Relaxed structures: P-3m1 HfS2(0001) on 4H SiC(0001)B

3 cells of HfS2(0001) on 4 of SiC(0001)B, with [01-10] along [11-20]; the film is strained by −2.2% and −2.2% in the plane and +1.9% along its normal. The learned potential PET-MAD placed the film on the substrate, for up to three pairs of terminations. DFT then relaxed up to 6 Å on each side of the interface, with the rest of the substrate held and the rest of the film rigid, and the same atoms of each slab alone.

The interface (40 C, 12 Hf, 24 S and 40 Si atoms), relaxed in r2SCAN+rVV10:
116
Lattice="6.1479 0 0 3.074 5.3243 0 0 0 60.48" pbc="T T F"
Si 1.573 0.908 6.784
Si 4.57 0.908 6.785
Si 3.072 3.503 6.783
C 9.22 5.322 7.032
C 3.072 0.026 7.067
C 1.562 2.645 7.073
C 4.585 2.647 7.069
Si 6.146 0 9.045
Si 4.617 2.666 8.952
Si 7.678 2.666 8.954
Si 6.146 5.317 8.952
C 3.073 1.774 9.604
C 6.147 1.779 9.586
C 4.613 4.434 9.585
C 7.68 4.435 9.585
Si 3.074 1.775 11.491
Si 6.148 1.775 11.491
Si 4.611 4.437 11.491
Si 7.685 4.437 11.491
C 0 0 12.121
C 3.074 0 12.121
C 1.537 2.662 12.121
C 4.611 2.662 12.121
Si 0 0 14.007
Si 3.074 0 14.007
Si 1.537 2.662 14.007
Si 4.611 2.662 14.007
C 1.537 0.887 14.63
C 4.611 0.887 14.63
C 3.074 3.549 14.63
C 6.148 3.549 14.63
Si 1.537 0.887 16.522
Si 4.611 0.887 16.522
Si 3.074 3.549 16.522
Si 6.148 3.549 16.522
C 0 0 17.153
C 3.074 0 17.153
C 1.537 2.662 17.153
C 4.611 2.662 17.153
Si 0 0 19.038
Si 3.074 0 19.038
Si 1.537 2.662 19.038
Si 4.611 2.662 19.038
C 3.074 1.775 19.662
C 6.148 1.775 19.662
C 4.611 4.437 19.662
C 7.685 4.437 19.662
Si 3.074 1.775 21.553
Si 6.148 1.775 21.553
Si 4.611 4.437 21.553
Si 7.685 4.437 21.553
C 0 0 22.184
C 3.074 0 22.184
C 1.537 2.662 22.184
C 4.611 2.662 22.184
Si 0 0 24.07
Si 3.074 0 24.07
Si 1.537 2.662 24.07
Si 4.611 2.662 24.07
C 1.537 0.887 24.693
C 4.611 0.887 24.693
C 3.074 3.549 24.693
C 6.148 3.549 24.693
Si 1.537 0.904 26.602
Si 4.611 0.887 26.567
Si 3.059 3.541 26.602
Si 6.162 3.541 26.602
C 3.079 0.002 27.169
C 6.144 0.003 27.17
C 4.61 2.657 27.17
C 1.537 2.662 27.349
Si 4.611 2.722 29.038
Si 3.125 5.294 29.038
Si 6.095 5.294 29.038
Si 1.537 2.662 29.406
C 4.61 4.436 29.58
C 3.175 1.715 29.778
C 6.045 1.716 29.779
C 7.685 4.554 29.778
Si 4.61 0.887 30.711
S 4.605 0.884 32.922
S 7.678 2.657 32.898
S 4.604 4.433 32.858
Hf 2.466 0.868 34.4
Hf 5.661 2.742 34.401
Hf 2.612 4.363 34.401
S 6.608 0.895 35.854
S 3.592 2.612 35.853
S 6.687 4.467 35.853
S 4.601 0.882 38.834
S 7.675 2.656 38.834
S 4.601 4.431 38.834
Hf 2.555 0.882 40.308
Hf 5.629 2.657 40.308
Hf 8.703 4.432 40.308
S 6.651 0.883 41.783
S 3.577 2.658 41.783
S 6.651 4.432 41.783
S 4.601 0.882 44.83
S 7.675 2.656 44.83
S 4.601 4.431 44.83
Hf 2.555 0.882 46.304
Hf 5.629 2.657 46.304
Hf 8.703 4.432 46.304
S 6.651 0.883 47.779
S 3.577 2.658 47.779
S 6.651 4.432 47.779
S 4.598 0.88 50.787
S 7.673 2.655 50.787
S 4.598 4.429 50.787
Hf 2.551 0.874 52.259
Hf 5.625 2.649 52.259
Hf 8.699 4.423 52.259
S 6.65 0.88 53.733
S 3.576 2.655 53.733
S 6.65 4.43 53.733

The strained slab of P-3m1 HfS2(0001) alone (12 Hf and 24 S atoms), relaxed in r2SCAN+rVV10:
36
Lattice="6.1479 0 0 3.074 5.3243 0 0 0 34.56" pbc="T T F"
S 2.489 0.832 6.857
S 5.561 2.604 6.859
S 8.639 4.378 6.858
Hf 6.592 0.828 8.331
Hf 3.518 2.602 8.338
Hf 6.592 4.378 8.328
S 4.542 0.829 9.802
S 7.614 2.606 9.803
S 4.542 4.381 9.804
S 2.489 0.822 12.803
S 5.563 2.596 12.803
S 8.637 4.371 12.803
Hf 6.59 0.822 14.278
Hf 3.516 2.597 14.278
Hf 6.59 4.372 14.278
S 4.539 0.823 15.752
S 7.613 2.598 15.752
S 4.539 4.372 15.752
S 2.489 0.822 18.799
S 5.563 2.596 18.799
S 8.637 4.371 18.799
Hf 6.59 0.822 20.273
Hf 3.516 2.597 20.273
Hf 6.59 4.372 20.273
S 4.539 0.823 21.748
S 7.613 2.598 21.748
S 4.539 4.372 21.748
S 2.486 0.82 24.757
S 5.56 2.595 24.757
S 8.634 4.37 24.757
Hf 6.587 0.814 26.228
Hf 3.513 2.589 26.228
Hf 6.587 4.364 26.228
S 4.538 0.821 27.703
S 7.612 2.595 27.703
S 4.538 4.37 27.703

The interface (40 C, 12 Hf, 24 S and 40 Si atoms), relaxed in r2SCAN+rVV10:
116
Lattice="6.1479 0 0 3.074 5.3243 0 0 0 60.48" pbc="T T F"
Si 4.613 2.718 6.745
Si 3.12 5.3 6.745
Si 6.101 5.298 6.747
C 1.537 0.869 6.997
C 4.61 0.888 6.968
C 3.093 3.561 6.998
C 6.135 3.558 6.996
Si 1.537 0.919 8.86
Si 3.049 3.534 8.86
Si 6.177 3.534 8.859
Si 4.612 0.889 8.971
C 1.538 2.662 9.526
C 4.612 2.668 9.507
C 3.079 5.322 9.506
C 6.144 5.322 9.506
Si 0 0 11.407
Si 3.074 0 11.407
Si 1.537 2.662 11.407
Si 4.611 2.662 11.407
C 3.074 1.775 12.03
C 6.148 1.775 12.03
C 4.611 4.437 12.03
C 7.685 4.437 12.03
Si 3.074 1.775 13.922
Si 6.148 1.775 13.922
Si 4.611 4.437 13.922
Si 7.685 4.437 13.922
C 0 0 14.553
C 3.074 0 14.553
C 1.537 2.662 14.553
C 4.611 2.662 14.553
Si 0 0 16.438
Si 3.074 0 16.438
Si 1.537 2.662 16.438
Si 4.611 2.662 16.438
C 1.537 0.887 17.062
C 4.611 0.887 17.062
C 3.074 3.549 17.062
C 6.148 3.549 17.062
Si 1.537 0.887 18.953
Si 4.611 0.887 18.953
Si 3.074 3.549 18.953
Si 6.148 3.549 18.953
C 0 0 19.584
C 3.074 0 19.584
C 1.537 2.662 19.584
C 4.611 2.662 19.584
Si 0 0 21.47
Si 3.074 0 21.47
Si 1.537 2.662 21.47
Si 4.611 2.662 21.47
C 3.074 1.775 22.093
C 6.148 1.775 22.093
C 4.611 4.437 22.093
C 7.685 4.437 22.093
Si 3.074 1.775 23.985
Si 6.148 1.775 23.985
Si 4.611 4.437 23.985
Si 7.685 4.437 23.985
C 0 0 24.616
C 3.074 0 24.616
C 1.537 2.662 24.616
C 4.611 2.662 24.616
Si 3.086 0.007 26.521
Si 6.133 0.007 26.522
Si 4.611 2.646 26.522
Si 7.684 2.662 26.483
C 1.535 0.885 27.076
C 3.074 3.548 27.075
C 6.147 3.551 27.076
C 4.609 0.887 27.257
Si 1.535 0.951 28.948
Si 3.016 3.516 28.947
Si 6.202 3.515 28.948
Si 4.609 0.886 29.316
C 7.683 2.66 29.503
C 4.609 2.778 29.689
C 3.174 5.263 29.689
C 6.043 5.264 29.69
Si 4.608 4.435 30.62
S 4.592 0.878 32.807
S 7.667 2.654 32.768
S 4.595 4.43 32.829
Hf 2.576 0.963 34.311
Hf 5.675 2.584 34.31
Hf 8.602 4.414 34.309
S 0.507 0.833 35.76
S 3.601 2.689 35.76
S 6.597 4.439 35.761
S 2.521 0.856 38.856
S 5.595 2.63 38.856
S 8.669 4.405 38.856
Hf 6.622 0.856 40.33
Hf 3.548 2.631 40.33
Hf 6.622 4.406 40.33
S 4.571 0.857 41.805
S 7.645 2.632 41.805
S 4.571 4.406 41.805
S 2.521 0.856 44.852
S 5.595 2.63 44.852
S 8.669 4.405 44.852
Hf 6.622 0.856 46.326
Hf 3.548 2.631 46.326
Hf 6.622 4.406 46.326
S 4.571 0.857 47.8
S 7.645 2.632 47.8
S 4.571 4.406 47.8
S 2.518 0.854 50.809
S 5.592 2.629 50.809
S 8.666 4.403 50.809
Hf 6.619 0.848 52.281
Hf 3.545 2.623 52.281
Hf 6.619 4.397 52.281
S 4.57 0.854 53.755
S 7.644 2.629 53.755
S 4.57 4.404 53.755

The interface (40 C, 12 Hf, 24 S and 40 Si atoms), relaxed in r2SCAN+rVV10:
116
Lattice="6.1479 0 0 3.074 5.3243 0 0 0 60.48" pbc="T T F"
C 7.685 4.431 6.73
Si 4.61 0.685 7.842
Si 2.901 3.646 7.841
Si 6.318 3.648 7.845
C 4.608 2.66 8.199
Si 1.534 0.886 8.419
C 0.013 0.008 8.68
C 3.054 0.009 8.68
C 1.534 2.643 8.681
Si 4.61 2.663 10.367
Si 7.682 2.668 10.554
Si 6.152 5.321 10.555
Si 9.212 5.32 10.555
C 3.091 1.785 11.106
C 6.128 1.784 11.104
C 4.608 4.417 11.105
C 7.682 4.436 11.142
Si 3.074 1.775 13.017
Si 6.148 1.775 13.017
Si 4.611 4.437 13.017
Si 7.685 4.437 13.017
C 0 0 13.647
C 3.074 0 13.647
C 1.537 2.662 13.647
C 4.611 2.662 13.647
Si 0 0 15.533
Si 3.074 0 15.533
Si 1.537 2.662 15.533
Si 4.611 2.662 15.533
C 1.537 0.887 16.156
C 4.611 0.887 16.156
C 3.074 3.549 16.156
C 6.148 3.549 16.156
Si 1.537 0.887 18.048
Si 4.611 0.887 18.048
Si 3.074 3.549 18.048
Si 6.148 3.549 18.048
C 0 0 18.679
C 3.074 0 18.679
C 1.537 2.662 18.679
C 4.611 2.662 18.679
Si 0 0 20.564
Si 3.074 0 20.564
Si 1.537 2.662 20.564
Si 4.611 2.662 20.564
C 3.074 1.775 21.188
C 6.148 1.775 21.188
C 4.611 4.437 21.188
C 7.685 4.437 21.188
Si 3.074 1.775 23.079
Si 6.148 1.775 23.079
Si 4.611 4.437 23.079
Si 7.685 4.437 23.079
C 0 0 23.71
C 3.074 0 23.71
C 1.537 2.662 23.71
C 4.611 2.662 23.71
Si 0 0 25.596
Si 3.074 0 25.596
Si 1.537 2.662 25.596
Si 4.611 2.662 25.596
C 1.536 0.889 26.217
C 4.614 0.892 26.213
C 3.07 3.547 26.227
C 6.149 3.546 26.223
Si 1.538 0.891 28.115
Si 4.615 0.901 28.097
Si 3.059 3.542 28.122
Si 6.15 3.546 28.118
C 0.001 0.002 28.725
C 3.084 0.005 28.697
C 4.606 2.678 28.758
C 7.67 2.652 28.79
Si 3.164 0.032 30.559
Si 9.151 5.273 30.599
Si 1.576 2.62 30.731
Si 4.569 2.657 30.651
C 4.673 4.466 31.221
C 3.12 1.732 31.308
C 6.086 1.737 31.263
S 5.556 1.585 33.035
S 4.984 4.832 33.01
S 8.071 3.572 33.097
Hf 3.152 1.575 33.799
Hf 3.115 5.073 34.731
Hf 6.23 3.33 34.757
S 1.269 1.529 35.889
S 4.063 3.153 35.885
S 7.122 5.302 35.871
S 5.188 1.534 38.929
S 2.114 3.308 38.929
S 5.188 5.083 38.929
Hf 3.141 1.534 40.403
Hf 6.215 3.309 40.403
Hf 3.141 5.083 40.403
S 1.09 1.535 41.877
S 4.164 3.309 41.877
S 7.238 5.084 41.877
S 5.188 1.534 44.924
S 2.114 3.308 44.924
S 5.188 5.083 44.924
Hf 3.141 1.534 46.398
Hf 6.215 3.309 46.398
Hf 3.141 5.083 46.398
S 1.09 1.535 47.873
S 4.164 3.309 47.873
S 7.238 5.084 47.873
S 5.185 1.532 50.882
S 2.111 3.307 50.882
S 5.185 5.081 50.882
Hf 3.138 1.526 52.353
Hf 6.212 3.3 52.353
Hf 3.138 5.075 52.353
S 1.089 1.532 53.828
S 4.163 3.307 53.828
S 7.237 5.082 53.828
